Relaxed structures from a DFT study of interstitial O in amorphous InGaZnO4 (cooled at 3 K/ps)

They can include metastable forms and reference structures, such as a clean host or a free molecule. Learned potentials proposed many of the starting structures, and made any amorphous part.

A periodic cell (Ga24In24O97Zn24), relaxed in r2SCAN:
169
Lattice="12.9457 0 0 0 12.9457 0 0 0 12.9457" pbc="T T T"
Zn 3.439 4.909 0.085
O 2.273 6.368 0.071
In 11.11 8.42 0.129
O 5.444 1.152 0.155
Zn 1.028 2.487 0.236
O 5.184 7.933 0.177
O 8.215 12.935 0.305
O 12.368 6.645 0.572
Ga 4.621 12.434 0.656
O 9.481 7.405 0.802
O 5.11 4.361 0.894
In 2.306 10.34 0.873
Ga 9.84 0.565 0.982
Ga 11.999 4.824 0.992
Zn 12.381 11.44 0.968
Zn 7.219 1.656 1.265
O 12.301 9.51 1.391
O 7.626 10.009 1.427
In 6.39 5.855 1.507
Zn 5.769 9.304 1.55
In 4.286 2.43 1.552
Ga 9.43 3.679 1.577
O 4.351 10.742 1.576
O 10.946 12.37 1.836
Ga 8.607 8.54 1.918
In 1.176 6.873 1.954
O 1.183 11.676 1.992
O 3.775 0.445 2.089
O 0.859 1.961 2.058
O 7.961 4.58 2.147
O 9.161 1.887 2.225
O 0.593 4.885 2.17
O 2.207 8.712 2.222
O 7.037 7.648 2.317
O 10.958 4.239 2.42
Zn 1.916 0.471 2.558
O 6.091 2.132 2.751
Ga 1.223 3.435 3.066
O 3.113 3.454 3.096
O 3.029 6.293 3.066
Ga 11.857 9.136 3.113
O 9.923 9.062 3.199
O 12.709 7.555 3.442
O 5.708 5.619 3.606
Ga 3.247 8.057 3.603
O 4.895 8.845 3.572
Zn 4.515 10.829 3.583
Zn 11.076 12.102 3.681
Ga 3.975 4.922 3.828
Zn 1.099 11.245 3.936
Ga 5.848 0.875 4.028
O 12.246 10.611 4.133
O 5.909 11.998 4.142
In 7.711 4.662 4.165
Zn 9.287 1.673 4.263
Zn 11.364 4.32 4.305
In 6.492 7.641 4.363
O 1.337 0.229 4.56
O 0.138 3.359 4.59
O 8.423 6.598 4.562
Ga 9.287 9.645 4.84
O 2.905 10.895 4.755
O 9.486 3.538 4.929
O 9.448 11.503 4.947
O 11.06 0.708 4.981
O 7.538 1.014 5.044
O 4.354 1.31 5.035
O 7.47 9.453 5.078
O 2.345 7.881 5.184
In 0.306 7.06 5.352
Zn 7.386 11.817 5.381
O 11.352 5.924 5.46
In 0.145 1.591 5.61
O 3.935 4.456 5.636
O 6.779 4.05 5.829
Ga 9.729 6.758 5.832
In 3.03 12.801 5.887
O 10.032 8.57 6.129
Ga 3.886 2.698 6.182
Ga 10.384 12.438 6.299
Zn 6.908 2.198 6.442
O 6.003 7.327 6.366
In 2.118 9.595 6.37
O 0.232 8.728 6.583
O 2.28 1.91 6.723
Ga 9.384 3.832 6.801
In 5.525 5.356 6.828
O 0.828 5.689 6.862
In 7 9.104 7.138
O 11.422 11.208 7.149
O 9.063 5.626 7.174
O 7.578 11.312 7.241
O 1.788 11.512 7.186
O 11.143 3.604 7.312
Zn 11.941 5.349 7.448
O 5.239 2.464 7.479
O 9.858 0.608 7.631
O 12.81 1.106 7.678
In 11.478 9.132 7.658
O 4.31 12.715 7.67
O 8.23 2.77 7.761
O 3.077 8.481 7.867
In 2.209 6.616 7.955
O 11.343 7.054 8.217
O 3.938 5.56 8.25
Zn 6.01 11.723 8.258
Zn 11.102 1.983 8.352
O 5.522 9.838 8.358
In 12.932 11.974 8.37
O 8.057 8.175 8.639
Zn 3.039 11.698 8.731
In 1.597 1.817 8.76
O 6.495 5.124 8.82
Ga 4.939 1.353 8.97
In 8.401 6.157 9.086
Ga 7.326 3.379 9.234
Ga 4.319 8.775 9.218
O 0.145 10.076 9.31
In 9.259 12.544 9.308
O 10.418 9.36 9.501
O 1.572 12.685 9.657
O 3.382 1.768 9.773
Ga 4.907 5.755 9.784
O 1.331 3.547 9.893
O 5.672 12.783 9.886
Ga 11.215 7.184 10.02
O 1.814 7.306 10.026
Ga 8.644 9.243 10.031
O 3.439 10.274 10.032
O 11.341 12.449 9.967
O 5.567 7.486 10.126
O 6.073 2.46 10.161
O 11.36 2.622 10.202
O 8.632 4.289 10.162
O 8.273 11.08 10.299
O 8.575 1.202 10.402
O 12.331 5.662 10.384
O 3.265 7.367 10.37
Zn 1.559 9.515 10.454
Ga 12.651 3.863 10.691
O 9.529 6.919 10.7
In 11.63 10.497 10.859
Zn 3.095 3.2 10.963
Zn 4.652 11.407 11.02
O 4.494 4.679 11.188
Zn 11.818 0.884 11.284
O 12.18 8.238 11.252
In 9.5 2.853 11.45
In 6.822 0.808 11.503
Ga 1.536 12.604 11.546
O 7.683 8.915 11.591
O 0.701 1.242 11.769
In 0.636 6.654 11.756
Ga 6.43 7.641 11.782
Zn 6.183 3.972 12.08
O 0.225 11.383 12.11
O 1.949 9.029 12.262
O 7.061 5.963 12.359
Zn 9.054 6.019 12.384
Zn 3.442 7.857 12.412
O 10.208 10.254 12.389
O 5.957 11.611 12.372
O 3.108 12.024 12.366
O 12.924 4.016 12.522
In 8.068 10.884 12.536
O 7.635 2.795 12.621
O 10.671 1.555 12.669
O 2.902 3.033 12.907
O 10.074 4.426 12.916

A periodic cell (Ga24In24O97Zn24), relaxed in HSE06:
169
Lattice="12.9457 0 0 0 12.9457 0 0 0 12.9457" pbc="T T T"
O 5.431 1.147 0.13
Zn 3.448 4.911 0.071
O 2.267 6.365 0.069
In 11.11 8.43 0.125
Zn 1.041 2.489 0.239
O 5.18 7.981 0.15
O 8.214 12.923 0.308
O 12.382 6.648 0.58
Ga 4.61 12.437 0.643
O 9.491 7.42 0.793
O 5.114 4.376 0.902
In 2.318 10.335 0.886
Ga 9.833 0.562 0.983
Ga 12.018 4.831 1.005
Zn 12.382 11.433 0.978
Zn 7.217 1.632 1.246
O 12.275 9.507 1.397
O 7.629 9.991 1.403
In 4.289 2.43 1.538
In 6.419 5.832 1.53
Zn 5.764 9.314 1.535
Ga 9.44 3.678 1.587
O 4.341 10.754 1.58
O 10.949 12.383 1.84
Ga 8.607 8.535 1.917
In 1.183 6.867 1.964
O 1.191 11.66 1.994
O 3.756 0.46 2.05
O 0.873 1.969 2.063
O 9.169 1.891 2.222
O 7.971 4.565 2.18
O 0.601 4.888 2.187
O 2.217 8.695 2.211
O 7.047 7.632 2.319
O 10.964 4.254 2.418
Zn 1.909 0.465 2.554
O 6.077 2.096 2.725
Ga 1.236 3.434 3.072
O 3.124 3.463 3.085
O 3.023 6.294 3.096
Ga 11.847 9.128 3.116
O 9.915 9.055 3.206
O 12.723 7.563 3.45
O 5.715 5.62 3.609
Ga 3.247 8.059 3.606
O 4.896 8.84 3.565
Zn 4.513 10.823 3.593
Zn 11.058 12.089 3.686
Ga 3.983 4.922 3.829
Zn 1.094 11.244 3.94
Ga 5.845 0.868 4.024
O 12.241 10.605 4.123
O 5.916 11.995 4.121
In 7.731 4.684 4.189
Zn 9.28 1.681 4.262
Zn 11.381 4.326 4.305
In 6.494 7.641 4.354
O 1.334 0.223 4.567
O 0.141 3.333 4.588
O 8.43 6.604 4.58
O 2.903 10.899 4.775
O 9.491 3.545 4.938
Ga 9.287 9.633 4.85
O 11.054 0.695 4.997
O 7.529 1.022 5.034
O 4.344 1.29 5.026
O 9.451 11.489 4.966
O 7.478 9.424 5.082
O 2.336 7.917 5.179
In 0.311 7.094 5.36
Zn 7.383 11.808 5.365
O 11.367 5.936 5.457
In 0.138 1.572 5.601
O 3.951 4.439 5.632
O 6.784 4.072 5.832
Ga 9.744 6.762 5.838
In 3.019 12.798 5.893
O 10.054 8.568 6.129
Ga 3.891 2.681 6.172
O 5.998 7.321 6.346
Ga 10.384 12.43 6.317
Zn 6.922 2.216 6.434
In 2.117 9.601 6.386
O 0.228 8.755 6.581
O 2.284 1.903 6.719
Ga 9.402 3.843 6.807
In 5.519 5.363 6.818
O 0.844 5.725 6.854
In 6.982 9.093 7.133
O 9.09 5.635 7.186
O 11.427 11.209 7.167
O 7.53 11.276 7.21
O 1.777 11.511 7.19
O 11.15 3.613 7.322
Zn 11.958 5.36 7.434
O 5.242 2.438 7.455
O 9.863 0.588 7.658
O 12.818 1.104 7.667
In 11.481 9.134 7.665
O 4.296 12.705 7.663
O 8.242 2.784 7.755
O 3.064 8.476 7.871
In 2.216 6.616 7.966
O 3.947 5.58 8.247
O 11.383 7.064 8.229
Zn 5.987 11.697 8.25
Zn 11.114 1.99 8.353
O 5.511 9.809 8.355
In 12.931 11.976 8.379
O 8.057 8.174 8.626
In 1.597 1.819 8.745
Zn 3.022 11.703 8.734
O 6.497 5.127 8.804
Ga 4.936 1.34 8.948
In 8.394 6.157 9.08
Ga 7.323 3.38 9.22
Ga 4.307 8.766 9.222
O 0.142 10.093 9.33
In 9.288 12.568 9.358
O 10.423 9.354 9.501
O 3.381 1.775 9.736
O 1.561 12.698 9.66
Ga 4.921 5.754 9.777
O 1.313 3.521 9.895
O 5.662 12.775 9.875
Ga 11.222 7.174 10.024
O 1.831 7.298 10.033
Ga 8.646 9.251 10.011
O 3.438 10.272 10.026
O 11.35 12.454 9.983
O 6.073 2.441 10.12
O 5.559 7.481 10.132
O 11.349 2.636 10.212
O 8.606 4.288 10.167
O 8.293 11.086 10.289
O 8.562 1.206 10.421
O 12.35 5.666 10.414
O 3.243 7.37 10.373
Zn 1.562 9.533 10.47
Ga 12.648 3.865 10.708
O 9.535 6.893 10.678
In 11.621 10.501 10.859
Zn 3.104 3.185 10.951
Zn 4.648 11.413 11.021
O 4.504 4.676 11.174
Zn 11.821 0.908 11.299
O 12.17 8.234 11.26
In 6.798 0.823 11.486
In 9.479 2.859 11.458
Ga 1.522 12.595 11.549
O 7.687 8.918 11.565
O 0.703 1.23 11.792
In 0.637 6.683 11.765
Ga 6.428 7.654 11.781
Zn 6.188 4 12.096
O 0.207 11.386 12.108
O 1.946 9.041 12.276
O 7.057 5.984 12.384
Zn 9.055 6.027 12.381
Zn 3.433 7.856 12.412
O 10.205 10.251 12.377
O 5.954 11.607 12.374
O 3.098 12.014 12.357
O 12.901 3.995 12.54
In 8.062 10.883 12.525
O 7.612 2.787 12.607
O 10.64 1.552 12.661
O 2.913 3.04 12.897
O 10.044 4.418 12.921

A periodic cell (Ga24In24O97Zn24, charge -1, net moment 1 μB), relaxed in r2SCAN:
169
Lattice="12.9457 0 0 0 12.9457 0 0 0 12.9457" pbc="T T T"
O 10.095 4.384 0.017
O 2.341 6.375 0.018
O 5.424 1.113 0.133
Zn 3.47 4.893 0.061
O 5.255 7.954 0.137
In 11.094 8.429 0.106
Zn 1.067 2.452 0.272
O 8.2 12.913 0.369
O 12.414 6.641 0.508
Ga 4.601 12.402 0.644
In 2.263 10.302 0.803
O 5.108 4.346 0.941
O 9.517 7.401 0.851
Ga 9.834 0.545 1.021
Ga 12.026 4.823 0.988
Zn 12.353 11.415 0.963
Zn 7.215 1.605 1.254
O 12.308 9.478 1.38
In 4.293 2.405 1.544
Zn 5.758 9.287 1.54
O 7.621 9.983 1.456
Ga 9.472 3.655 1.638
In 6.416 5.787 1.627
O 4.314 10.71 1.555
In 1.201 6.857 1.911
O 10.953 12.355 1.865
Ga 8.611 8.524 1.958
O 1.179 11.658 1.951
O 3.756 0.424 2.068
O 0.845 1.951 2.095
O 8.001 4.53 2.245
O 0.628 4.879 2.152
O 2.199 8.701 2.178
O 9.192 1.873 2.271
O 7.06 7.618 2.37
Zn 1.904 0.451 2.539
O 10.992 4.275 2.455
O 6.093 2.088 2.731
Ga 1.222 3.434 3.08
O 3.112 3.44 3.095
O 3.048 6.292 3.053
Ga 11.863 9.092 3.103
O 9.932 9.054 3.22
O 12.699 7.5 3.418
Zn 4.493 10.827 3.546
Ga 3.236 8.065 3.572
O 4.89 8.841 3.56
O 5.708 5.611 3.678
Zn 11.071 12.07 3.711
Ga 3.965 4.911 3.827
Zn 1.09 11.238 3.885
Ga 5.862 0.855 4.027
O 12.256 10.577 4.108
O 5.903 11.976 4.111
Zn 9.293 1.678 4.298
Zn 11.362 4.35 4.348
In 7.772 4.674 4.253
In 6.48 7.643 4.393
O 1.31 0.219 4.536
O 0.136 3.373 4.607
O 8.424 6.614 4.667
O 2.888 10.903 4.718
Ga 9.302 9.623 4.867
O 11.042 0.706 4.992
O 7.543 0.985 5.044
O 4.332 1.289 4.981
O 9.517 3.54 5.006
O 9.441 11.487 4.962
O 2.277 7.937 5.112
O 7.476 9.442 5.079
In 0.289 7.062 5.355
Zn 7.366 11.762 5.355
O 11.327 5.934 5.527
In 0.132 1.581 5.595
O 3.895 4.431 5.632
O 6.733 4.001 5.812
In 3.017 12.79 5.849
Ga 9.71 6.771 5.972
Ga 3.889 2.664 6.15
O 10.044 8.583 6.172
In 2.009 9.635 6.309
Ga 10.372 12.434 6.314
Zn 6.939 2.176 6.45
O 5.98 7.328 6.394
O 0.163 8.734 6.568
O 2.277 1.888 6.699
In 5.478 5.33 6.806
Ga 9.405 3.873 6.886
O 0.848 5.724 6.878
O 11.493 11.224 7.057
In 7.013 9.077 7.153
O 7.502 11.253 7.212
O 1.745 11.552 7.152
O 9.032 5.643 7.304
O 5.234 2.381 7.428
O 11.156 3.634 7.398
Zn 11.975 5.374 7.478
O 4.322 12.653 7.619
O 9.864 0.545 7.695
O 12.788 1.143 7.669
O 3.052 8.535 7.736
In 11.461 9.169 7.731
O 8.279 2.721 7.764
In 2.195 6.645 8.047
O 3.936 5.594 8.27
O 11.364 7.092 8.272
Zn 6.01 11.668 8.307
Zn 11.072 1.976 8.387
In 12.9 12.01 8.361
O 8.22 8.223 8.569
O 5.665 9.74 8.59
In 1.579 1.848 8.733
O 6.436 4.923 8.671
Zn 2.981 11.789 8.7
Ga 4.932 1.302 8.932
Ga 4.179 8.901 9.112
Ga 7.31 3.318 9.207
In 8.15 6.199 9.21
O 0.102 10.096 9.274
O 10.279 9.783 9.401
In 9.325 12.47 9.395
O 1.524 12.726 9.65
O 3.376 1.755 9.717
Ga 4.964 5.757 9.792
O 1.341 3.52 9.935
O 1.685 7.417 9.924
O 5.598 12.726 9.89
Ga 8.573 9.343 9.992
O 3.34 10.356 9.969
O 11.391 12.491 10.01
O 6.079 2.344 10.103
Ga 11.197 6.987 10.059
O 11.345 2.628 10.238
O 8.505 4.269 10.238
O 6.311 6.979 10.18
O 3.92 7.494 10.33
Zn 1.544 9.421 10.335
O 8.107 11.151 10.346
O 8.597 1.151 10.446
O 12.384 5.619 10.464
O 9.521 6.845 10.728
Ga 12.673 3.826 10.756
In 11.639 10.503 10.866
Zn 3.158 3.161 10.954
Zn 4.628 11.362 11.022
O 4.552 4.633 11.188
O 12.06 8.251 11.185
Zn 11.817 0.92 11.336
In 6.799 0.766 11.477
In 9.465 2.839 11.473
Ga 1.52 12.565 11.533
O 7.784 8.911 11.625
In 0.718 6.814 11.702
O 0.7 1.189 11.839
Ga 6.603 7.558 11.883
Zn 6.245 4.026 12.13
O 0.26 11.309 12.126
O 1.955 8.956 12.189
Zn 3.533 7.847 12.287
O 3.094 11.983 12.349
Zn 9.121 5.987 12.45
O 10.234 10.32 12.429
O 5.934 11.565 12.382
O 7.614 2.758 12.638
O 12.891 3.902 12.579
O 7.166 5.901 12.594
In 8.058 10.876 12.571
O 10.639 1.542 12.703
O 2.922 3.012 12.898

A periodic cell (Ga24In24O97Zn24, charge -1, net moment 1 μB), relaxed in HSE06:
169
Lattice="12.9457 0 0 0 12.9457 0 0 0 12.9457" pbc="T T T"
O 10.077 4.376 0.025
Zn 3.482 4.897 0.05
O 2.336 6.374 0.019
O 5.414 1.119 0.115
O 5.252 7.988 0.11
In 11.113 8.436 0.108
Zn 1.074 2.466 0.26
O 8.208 12.897 0.377
O 12.429 6.638 0.527
Ga 4.594 12.414 0.629
O 9.536 7.418 0.841
In 2.296 10.303 0.825
O 5.115 4.36 0.947
Ga 9.835 0.542 1.022
Ga 12.041 4.827 1.003
Zn 12.36 11.403 0.966
Zn 7.216 1.587 1.242
O 12.293 9.475 1.397
O 7.628 9.966 1.428
In 4.296 2.413 1.534
Zn 5.762 9.291 1.524
Ga 9.482 3.655 1.65
O 4.324 10.728 1.553
In 6.447 5.765 1.65
In 1.208 6.856 1.924
O 1.192 11.646 1.948
O 10.965 12.368 1.864
O 3.74 0.443 2.031
Ga 8.618 8.52 1.953
O 0.86 1.965 2.085
O 0.636 4.883 2.167
O 2.214 8.688 2.175
O 9.205 1.876 2.269
O 8.014 4.517 2.281
O 7.077 7.603 2.375
Zn 1.897 0.452 2.526
O 11 4.281 2.456
O 6.08 2.057 2.711
Ga 1.234 3.434 3.082
O 3.123 3.449 3.089
O 3.038 6.292 3.086
Ga 11.859 9.087 3.116
O 9.928 9.046 3.23
O 12.718 7.51 3.433
Ga 3.239 8.065 3.579
O 4.894 8.836 3.551
Zn 4.496 10.821 3.555
O 5.712 5.615 3.678
Zn 11.054 12.059 3.708
Ga 3.973 4.912 3.832
Zn 1.088 11.243 3.882
Ga 5.859 0.852 4.027
O 12.254 10.578 4.104
O 5.91 11.978 4.092
Zn 9.288 1.685 4.299
In 7.792 4.692 4.279
Zn 11.377 4.353 4.352
In 6.484 7.644 4.385
O 1.307 0.22 4.535
O 0.141 3.347 4.603
O 8.431 6.616 4.687
O 2.887 10.913 4.732
Ga 9.3 9.61 4.877
O 11.039 0.69 5.004
O 7.536 0.994 5.037
O 4.326 1.273 4.98
O 9.521 3.545 5.019
O 9.443 11.473 4.976
O 2.276 7.968 5.112
O 7.481 9.42 5.085
Zn 7.366 11.753 5.338
In 0.302 7.086 5.365
O 11.344 5.943 5.526
In 0.125 1.563 5.585
O 3.913 4.416 5.632
O 6.732 4.018 5.81
In 3 12.793 5.851
Ga 9.725 6.77 5.982
Ga 3.894 2.652 6.146
O 10.053 8.579 6.178
In 2.004 9.645 6.314
Ga 10.366 12.429 6.325
Zn 6.952 2.195 6.445
O 5.969 7.325 6.371
O 0.152 8.769 6.54
O 2.279 1.886 6.697
In 5.477 5.338 6.798
Ga 9.418 3.882 6.897
O 0.869 5.759 6.88
In 6.991 9.069 7.149
O 11.452 11.22 7.115
O 1.72 11.555 7.146
O 7.457 11.233 7.185
O 9.052 5.649 7.317
O 5.238 2.354 7.411
O 11.165 3.643 7.401
Zn 11.996 5.378 7.472
O 4.288 12.647 7.612
O 9.86 0.552 7.697
O 12.794 1.135 7.653
O 3.009 8.537 7.746
In 11.472 9.156 7.727
O 8.283 2.738 7.767
In 2.203 6.643 8.073
O 3.948 5.614 8.266
O 11.409 7.088 8.273
Zn 5.958 11.651 8.265
Zn 11.092 1.986 8.38
In 12.889 12.007 8.37
O 8.185 8.221 8.564
O 5.626 9.725 8.557
In 1.577 1.847 8.718
O 6.436 4.928 8.654
Zn 2.946 11.793 8.698
Ga 4.926 1.298 8.919
Ga 4.145 8.91 9.107
Ga 7.299 3.325 9.202
In 8.148 6.199 9.216
O 0.108 10.108 9.291
In 9.314 12.535 9.413
O 10.34 9.608 9.455
O 3.37 1.759 9.691
O 1.501 12.743 9.651
Ga 4.976 5.757 9.786
O 1.318 3.496 9.928
O 5.604 12.725 9.863
O 1.73 7.399 9.963
Ga 8.597 9.318 9.986
O 3.333 10.368 9.965
O 11.367 12.481 10.01
O 6.068 2.341 10.079
Ga 11.208 7.022 10.057
O 11.33 2.633 10.242
O 6.327 6.947 10.201
O 8.476 4.267 10.252
O 3.901 7.5 10.319
O 8.191 11.136 10.328
Zn 1.534 9.427 10.372
O 8.562 1.172 10.461
O 12.385 5.626 10.468
O 9.533 6.824 10.712
Ga 12.659 3.83 10.756
Zn 3.166 3.152 10.943
In 11.626 10.501 10.862
Zn 4.625 11.383 11.012
O 4.553 4.634 11.177
O 12.098 8.234 11.214
Zn 11.813 0.926 11.336
In 6.767 0.784 11.467
In 9.444 2.846 11.485
Ga 1.506 12.56 11.536
O 7.778 8.92 11.606
In 0.712 6.783 11.714
O 0.689 1.177 11.858
Ga 6.606 7.563 11.886
Zn 6.255 4.056 12.142
O 0.233 11.319 12.111
O 1.975 8.988 12.214
Zn 3.523 7.845 12.284
O 3.089 11.988 12.339
Zn 9.131 5.996 12.448
O 10.241 10.307 12.426
O 5.942 11.588 12.364
O 7.598 2.755 12.636
O 12.882 3.912 12.578
O 7.172 5.919 12.624
In 8.066 10.875 12.556
O 10.611 1.534 12.686
O 2.931 3.022 12.888

A periodic cell (Ga24In24O97Zn24, charge -2), relaxed in r2SCAN:
169
Lattice="12.9457 0 0 0 12.9457 0 0 0 12.9457" pbc="T T T"
O 10.082 4.373 0.016
Zn 3.49 4.911 0.041
O 2.337 6.372 -0.001
O 5.418 1.101 0.114
O 5.26 7.929 0.143
In 11.069 8.443 0.121
Zn 1.099 2.439 0.263
O 8.194 12.906 0.401
O 12.417 6.642 0.507
Ga 4.596 12.394 0.64
In 2.252 10.282 0.769
O 5.109 4.352 0.946
O 9.512 7.396 0.869
Ga 9.833 0.54 1.033
Ga 12.031 4.823 0.982
Zn 12.355 11.413 0.977
Zn 7.209 1.593 1.237
O 12.3 9.475 1.389
In 4.295 2.409 1.523
Zn 5.75 9.28 1.523
O 7.614 9.982 1.464
Ga 9.47 3.664 1.644
In 6.416 5.793 1.644
O 4.304 10.705 1.553
In 1.205 6.855 1.892
O 10.965 12.367 1.881
Ga 8.607 8.527 1.969
O 1.191 11.641 1.953
O 3.759 0.428 2.059
O 0.867 1.942 2.088
O 0.629 4.877 2.154
O 2.19 8.703 2.17
O 9.198 1.88 2.275
O 7.997 4.524 2.265
O 7.065 7.619 2.391
Zn 1.91 0.434 2.541
O 10.992 4.29 2.454
O 6.09 2.077 2.713
Ga 1.23 3.43 3.071
O 3.12 3.442 3.087
O 3.042 6.295 3.051
Ga 11.873 9.081 3.117
O 9.937 9.057 3.226
O 12.718 7.495 3.431
Zn 4.49 10.826 3.54
Ga 3.234 8.072 3.56
O 4.89 8.843 3.552
O 5.7 5.625 3.683
Zn 11.081 12.072 3.725
Ga 3.963 4.917 3.824
Zn 1.104 11.219 3.887
Ga 5.855 0.856 4.018
O 12.263 10.579 4.103
O 5.899 11.977 4.112
Zn 9.29 1.684 4.294
Zn 11.378 4.363 4.341
In 7.783 4.694 4.273
In 6.476 7.651 4.403
O 1.307 0.211 4.537
O 0.142 3.366 4.597
O 8.439 6.63 4.675
O 2.896 10.901 4.727
Ga 9.306 9.63 4.872
O 11.039 0.715 4.999
O 7.539 0.989 5.033
O 4.32 1.288 4.967
O 9.528 3.543 5.004
O 9.44 11.495 4.963
O 2.297 7.952 5.109
O 7.478 9.451 5.083
In 0.329 7.057 5.371
Zn 7.36 11.769 5.361
O 11.348 5.936 5.528
In 0.137 1.58 5.597
O 3.875 4.434 5.627
O 6.694 4.001 5.785
In 3.017 12.786 5.853
Ga 9.736 6.782 5.975
Ga 3.881 2.667 6.136
O 10.056 8.595 6.174
In 2.019 9.622 6.336
Ga 10.367 12.442 6.32
Zn 6.936 2.19 6.434
O 5.977 7.329 6.397
O 0.146 8.76 6.532
O 2.269 1.89 6.694
In 5.451 5.331 6.816
Ga 9.434 3.866 6.884
O 0.87 5.736 6.904
O 11.505 11.237 7.04
In 7.019 9.079 7.155
O 7.507 11.266 7.215
O 1.752 11.552 7.154
O 9.049 5.634 7.281
O 5.227 2.377 7.404
O 11.177 3.632 7.411
Zn 11.998 5.383 7.483
O 4.326 12.66 7.619
O 9.86 0.533 7.715
O 12.789 1.151 7.671
O 8.285 2.721 7.741
In 11.475 9.181 7.745
O 3.02 8.529 7.785
In 2.173 6.63 8.187
O 3.939 5.591 8.303
O 11.325 7.096 8.268
Zn 6.03 11.661 8.339
Zn 11.063 1.966 8.399
In 12.902 12.021 8.36
O 6.453 4.93 8.631
O 8.244 8.234 8.554
O 5.651 9.742 8.561
In 1.573 1.862 8.739
Zn 2.991 11.775 8.7
Ga 4.924 1.29 8.904
Ga 4.193 8.876 9.141
Ga 7.297 3.341 9.171
In 8.204 6.185 9.191
O 0.076 10.117 9.26
O 10.245 9.878 9.379
In 9.344 12.408 9.402
O 1.538 12.735 9.644
O 3.382 1.795 9.692
Ga 4.987 5.865 9.818
O 1.297 7.434 9.824
O 1.327 3.54 9.937
O 5.562 12.716 9.902
Ga 8.564 9.335 9.996
O 3.334 10.351 9.966
O 11.408 12.493 10.019
O 6.1 2.314 10.05
Ga 11.216 6.993 10.063
O 11.344 2.602 10.245
O 8.523 4.24 10.217
O 6.488 6.883 10.215
Zn 1.545 9.332 10.243
O 4.035 7.504 10.334
O 8.056 11.141 10.341
O 8.621 1.091 10.473
O 12.271 5.578 10.566
O 9.529 6.864 10.726
Ga 12.658 3.81 10.779
Zn 3.195 3.208 10.922
In 11.645 10.499 10.876
Zn 4.616 11.336 11.032
O 4.59 4.655 11.18
O 11.992 8.288 11.209
Zn 11.817 0.91 11.354
In 6.79 0.767 11.452
In 9.457 2.816 11.467
Ga 1.517 12.55 11.524
O 7.796 8.913 11.645
In 0.704 6.833 11.68
O 0.705 1.177 11.838
Ga 6.617 7.546 11.89
Zn 6.27 4.066 12.13
O 1.955 8.944 12.149
O 0.259 11.308 12.142
Zn 3.546 7.829 12.204
O 3.088 11.977 12.35
Zn 9.139 5.991 12.433
O 10.226 10.356 12.443
O 5.923 11.546 12.39
O 7.597 2.746 12.617
O 12.879 3.855 12.602
O 7.192 5.895 12.638
In 8.049 10.879 12.574
O 10.635 1.535 12.713
O 2.94 3.023 12.87
